Relaxed structures: P4/mmm TiAl(101) on P-3m1 SrMg2As2(0001)

7 cells of TiAl(101) on 6 of SrMg2As2(0001), with [12-1] along [1-100]; the film is strained by +2.7% and +1.1% in the plane and −0.7% along its normal. The learned potential PET-MAD placed the film on the substrate, for up to three pairs of terminations. DFT then relaxed up to 6 Å on each side of the interface, with the rest of the substrate held and the rest of the film rigid, and the same atoms of each slab alone.

The interface (35 Al, 36 As, 36 Mg, 18 Sr and 35 Ti atoms), relaxed in r2SCAN+rVV10:
160
Lattice="0 7.6245 0 -13.2059 0 0 0 0 44.8" pbc="T T F"
Mg -11.009 1.274 6.61
Mg -6.607 1.274 6.61
Mg -2.205 1.274 6.61
Mg -8.808 5.087 6.61
Mg -4.406 5.087 6.61
Mg -0.004 5.087 6.61
As -8.807 2.544 7.196
As -4.405 2.544 7.196
As -0.003 2.544 7.196
As -11.008 6.356 7.196
As -6.606 6.356 7.196
As -2.204 6.356 7.196
Sr -8.803 0.004 9.207
Sr -4.401 0.004 9.207
Sr 0.001 0.004 9.207
Sr -11.004 3.816 9.207
Sr -6.602 3.816 9.207
Sr -2.2 3.816 9.207
As -11.005 1.271 11.126
As -6.603 1.271 11.126
As -2.201 1.271 11.126
As -8.804 5.083 11.126
As -4.402 5.083 11.126
As 0 5.083 11.126
Mg -8.804 2.542 11.932
Mg -4.402 2.542 11.932
Mg 0 2.542 11.932
Mg -11.005 6.354 11.932
Mg -6.603 6.354 11.932
Mg -2.201 6.354 11.932
Mg -11.005 1.271 13.831
Mg -6.603 1.271 13.831
Mg -2.201 1.271 13.831
Mg -8.804 5.083 13.831
Mg -4.402 5.083 13.831
Mg 0 5.083 13.831
As -8.804 2.542 14.637
As -4.402 2.542 14.637
As 0 2.542 14.637
As -11.005 6.354 14.637
As -6.603 6.354 14.637
As -2.201 6.354 14.637
Sr -8.804 0 16.576
Sr -4.402 0 16.576
Sr 0 0 16.576
Sr -11.005 3.812 16.576
Sr -6.603 3.812 16.576
Sr -2.201 3.812 16.576
As -11.005 1.271 18.515
As -6.603 1.271 18.515
As -2.201 1.271 18.515
As -8.804 5.083 18.515
As -4.402 5.083 18.515
As 0 5.083 18.515
Mg -8.804 2.542 19.321
Mg -4.402 2.542 19.321
Mg 0 2.542 19.321
Mg -11.005 6.354 19.321
Mg -6.603 6.354 19.321
Mg -2.201 6.354 19.321
Mg -11.005 1.271 21.22
Mg -6.603 1.271 21.22
Mg -2.201 1.271 21.22
Mg -8.804 5.083 21.22
Mg -4.402 5.083 21.22
Mg 0 5.083 21.22
As -13.192 2.567 22.029
As -4.419 2.576 22.006
As -10.993 6.331 22.039
As -6.621 6.318 22.042
As -2.201 6.341 21.995
As -8.805 2.54 22.066
Sr -4.433 0.045 23.743
Sr -13.159 7.611 23.895
Sr -6.605 3.725 24.032
Sr -2.212 3.915 23.982
Sr -8.841 7.584 23.992
Sr -10.995 3.802 24.063
As -2.205 1.291 25.275
As -6.543 1.109 25.763
As -11.085 1.309 25.908
As -8.779 4.968 26.377
As -0.202 5.211 26.359
Mg -4.263 2.032 26.625
Mg -0.213 2.445 26.615
Mg -6.482 6.307 26.615
Mg -2.346 6.761 26.607
Mg -8.733 2.28 26.699
Mg -11.054 6.42 26.702
As -4.213 4.748 26.752
Ti -6.157 0.836 28.822
Ti -11.634 1.729 28.912
Al -12.632 4.43 28.922
Al -3.291 0.323 29.014
Ti -9.823 4.019 29.013
Ti -2.316 5.109 28.956
Al -5.222 5.763 29
Ti -0.413 7.183 28.987
Al -1.367 2.322 29.099
Al -6.99 3.46 29.072
Ti -8.074 6.199 29.056
Al -8.905 1.265 29.197
Ti -4.214 3.058 29.187
Al -10.813 6.699 29.289
Al -7.664 0.24 31.307
Al -0.123 1.313 31.274
Al -5.829 2.395 31.312
Al -11.469 3.471 31.275
Ti -1.094 4.063 31.286
Al -3.894 4.656 31.323
Ti -6.717 5.114 31.277
Al -9.57 5.656 31.343
Ti -12.456 6.185 31.328
Al -2.042 6.791 31.278
Ti -4.845 7.339 31.265
Ti -10.504 0.77 31.367
Ti -2.962 1.882 31.351
Ti -8.63 2.972 31.366
Al -12.14 0.283 33.604
Ti -1.764 0.828 33.604
Al -4.594 1.373 33.604
Ti -7.424 1.917 33.604
Al -10.254 2.462 33.604
Ti -13.084 3.007 33.604
Al -2.708 3.551 33.604
Ti -5.537 4.096 33.604
Al -8.367 4.64 33.604
Ti -11.197 5.185 33.604
Al -0.821 5.73 33.604
Ti -3.651 6.274 33.604
Al -6.481 6.819 33.604
Ti -9.311 7.363 33.604
Al -3.374 0.316 35.894
Ti -6.204 0.855 35.873
Al -9.034 1.405 35.894
Ti -11.863 1.944 35.873
Al -1.488 2.494 35.894
Ti -4.317 3.033 35.873
Al -7.147 3.583 35.894
Ti -9.977 4.122 35.873
Al -12.807 4.673 35.894
Ti -2.43 5.212 35.873
Al -5.261 5.762 35.894
Ti -8.09 6.301 35.873
Al -10.921 6.851 35.894
Ti -0.544 7.39 35.873
Ti -10.651 0.89 38.122
Ti -3.104 1.979 38.122
Ti -8.764 3.068 38.122
Ti -1.218 4.157 38.122
Ti -6.877 5.247 38.122
Ti -12.537 6.336 38.122
Ti -4.991 7.425 38.122
Al -7.835 0.357 38.231
Al -0.289 1.447 38.231
Al -5.948 2.536 38.231
Al -11.608 3.625 38.231
Al -4.062 4.714 38.231
Al -9.722 5.803 38.231
Al -2.175 6.893 38.231

The strained slab of P4/mmm TiAl(101) alone (35 Al and 35 Ti atoms), relaxed in r2SCAN+rVV10:
70
Lattice="0 7.6245 0 -13.2059 0 0 0 0 22.4" pbc="T T F"
Al -3.229 0.16 6.573
Al -8.889 1.249 6.573
Al -1.342 2.338 6.573
Al -7.002 3.427 6.573
Al -12.662 4.517 6.573
Al -5.115 5.606 6.573
Al -10.775 6.695 6.573
Ti -6.075 0.72 6.706
Ti -11.735 1.809 6.706
Ti -4.189 2.898 6.706
Ti -9.848 3.987 6.706
Ti -2.302 5.077 6.706
Ti -7.962 6.165 6.706
Ti -0.416 7.255 6.706
Al -7.705 0.224 8.908
Ti -10.531 0.765 8.921
Al -0.159 1.313 8.908
Ti -2.984 1.854 8.921
Al -5.818 2.402 8.908
Ti -8.644 2.943 8.921
Al -11.478 3.491 8.908
Ti -1.098 4.032 8.921
Al -3.932 4.58 8.908
Ti -6.758 5.121 8.921
Al -9.591 5.67 8.908
Ti -12.417 6.211 8.921
Al -2.045 6.759 8.908
Ti -4.871 7.3 8.921
Al -12.15 0.264 11.202
Ti -1.774 0.808 11.202
Al -4.604 1.353 11.202
Ti -7.434 1.897 11.202
Al -10.263 2.442 11.202
Ti -13.093 2.987 11.202
Al -2.717 3.531 11.202
Ti -5.547 4.076 11.202
Al -8.377 4.62 11.202
Ti -11.207 5.165 11.202
Al -0.831 5.71 11.202
Ti -3.66 6.254 11.202
Al -6.49 6.799 11.202
Ti -9.32 7.343 11.202
Al -3.384 0.296 13.492
Ti -6.213 0.835 13.47
Al -9.043 1.385 13.492
Ti -11.873 1.924 13.47
Al -1.497 2.474 13.492
Ti -4.327 3.013 13.47
Al -7.157 3.564 13.492
Ti -9.986 4.103 13.47
Al -12.817 4.653 13.492
Ti -2.44 5.192 13.47
Al -5.27 5.742 13.492
Ti -8.1 6.281 13.47
Al -10.93 6.831 13.492
Ti -0.554 7.37 13.47
Ti -10.66 0.87 15.72
Ti -3.114 1.959 15.72
Ti -8.774 3.048 15.72
Ti -1.227 4.138 15.72
Ti -6.887 5.227 15.72
Ti -12.547 6.316 15.72
Ti -5 7.405 15.72
Al -7.845 0.337 15.829
Al -0.298 1.427 15.829
Al -5.958 2.516 15.829
Al -11.618 3.605 15.829
Al -4.071 4.694 15.829
Al -9.731 5.783 15.829
Al -2.185 6.873 15.829
